Relaxed crystal structures

ScInS2 (P63/mmc), relaxed in r2SCANh:
{"group": "P6_3/mmc", "cell": {"a": 3.738, "c": 14.904}, "sites": [["Sc", "2a", 0, 0, 0], ["In", "2c", "1/3", "2/3", 0.25], ["S", "4f", "1/3", "2/3", 0.5963]]}

YS2 (C2/m), relaxed in r2SCANh:
{"group": "C2/m", "cell": {"a": 8.828, "b": 4.277, "c": 7.319, "beta": 95.54}, "sites": [["Y", "4i", 0.1778, 0, 0.2216], ["S", "4i", 0.1367, 0, 0.8467], ["S", "4i", 0.3928, 0, 0.5447]]}

YS2 (P21/c), relaxed in r2SCANh:
{"group": "P2_1/c", "cell": {"a": 7.88, "b": 3.909, "c": 7.858, "beta": 89.75}, "sites": [["Y", "4e", 0.2755, 0.2105, 0.3706], ["S", "4e", 0.6313, 0.2369, 0.374], ["S", "4e", -0.0039, 0.158, 0.1098]]}

ScIn3S6 (R3), relaxed in r2SCANh:
{"group": "R3", "cell": {"a": 6.555, "c": 17.646}, "sites": [["Sc", "3a", 0, 0, 0], ["In", "3a", 0, 0, 0.2053], ["In", "3a", 0, 0, 0.4969], ["In", "3a", 0, 0, 0.7028], ["S", "9b", 0.002, 0.7007, 0.098], ["S", "9b", 0.007, 0.3077, 0.5984]]}

ScIn3S6 (I41/amd), relaxed in r2SCANh:
{"group": "I4_1/amd", "origin": 2, "cell": {"a": 7.565, "c": 32.947}, "sites": [["Sc", "8c", 0, 0, 0], ["In", "8e", 0, 0.25, 0.2044], ["In", "16h", 0, -0.0192, 0.3322], ["S", "16h", 0, -0.0107, 0.25], ["S", "16h", 0, 0.0099, 0.0776], ["S", "16h", 0, 0.0222, 0.4131]]}

YInS3 (P21/m), relaxed in r2SCANh:
{"group": "P2_1/m", "cell": {"a": 6.753, "b": 4.064, "c": 10.39, "beta": 103.3}, "sites": [["Y", "2e", 0.0177, 0.25, 0.3328], ["In", "2e", 0.4749, 0.25, 0.8177], ["S", "2e", 0.2095, 0.25, 0.5917], ["S", "2e", 0.6826, 0.25, 0.1099], ["S", "2e", 0.8046, 0.25, 0.7675]]}

YInS3 (Pnma), relaxed in r2SCANh:
{"group": "Pnma", "cell": {"a": 7.047, "b": 9.659, "c": 6.47}, "sites": [["Y", "4c", 0.1022, 0.25, 0.9569], ["In", "4b", 0, 0, 0.5], ["S", "4c", 0.4449, 0.25, 0.1538], ["S", "8d", 0.3198, 0.0736, 0.6791]]}

TlLaS2 (R-3m), relaxed in r2SCANh:
{"group": "R-3m", "cell": {"a": 4.274, "c": 22.297}, "sites": [["Tl", "3a", 0, 0, 0], ["La", "3b", 0, 0, 0.5], ["S", "6c", 0, 0, 0.2354]]}

ScInS3 (Fddd), relaxed in r2SCANh:
{"group": "Fddd", "origin": 1, "cell": {"a": 10.768, "b": 7.468, "c": 22.203}, "sites": [["Sc", "16g", 0, 0, 0.0817], ["In", "16g", 0, 0, 0.2509], ["S", "16f", 0, 0.2383, 0], ["S", "32h", 0.2403, 0.007, 0.0812]]}
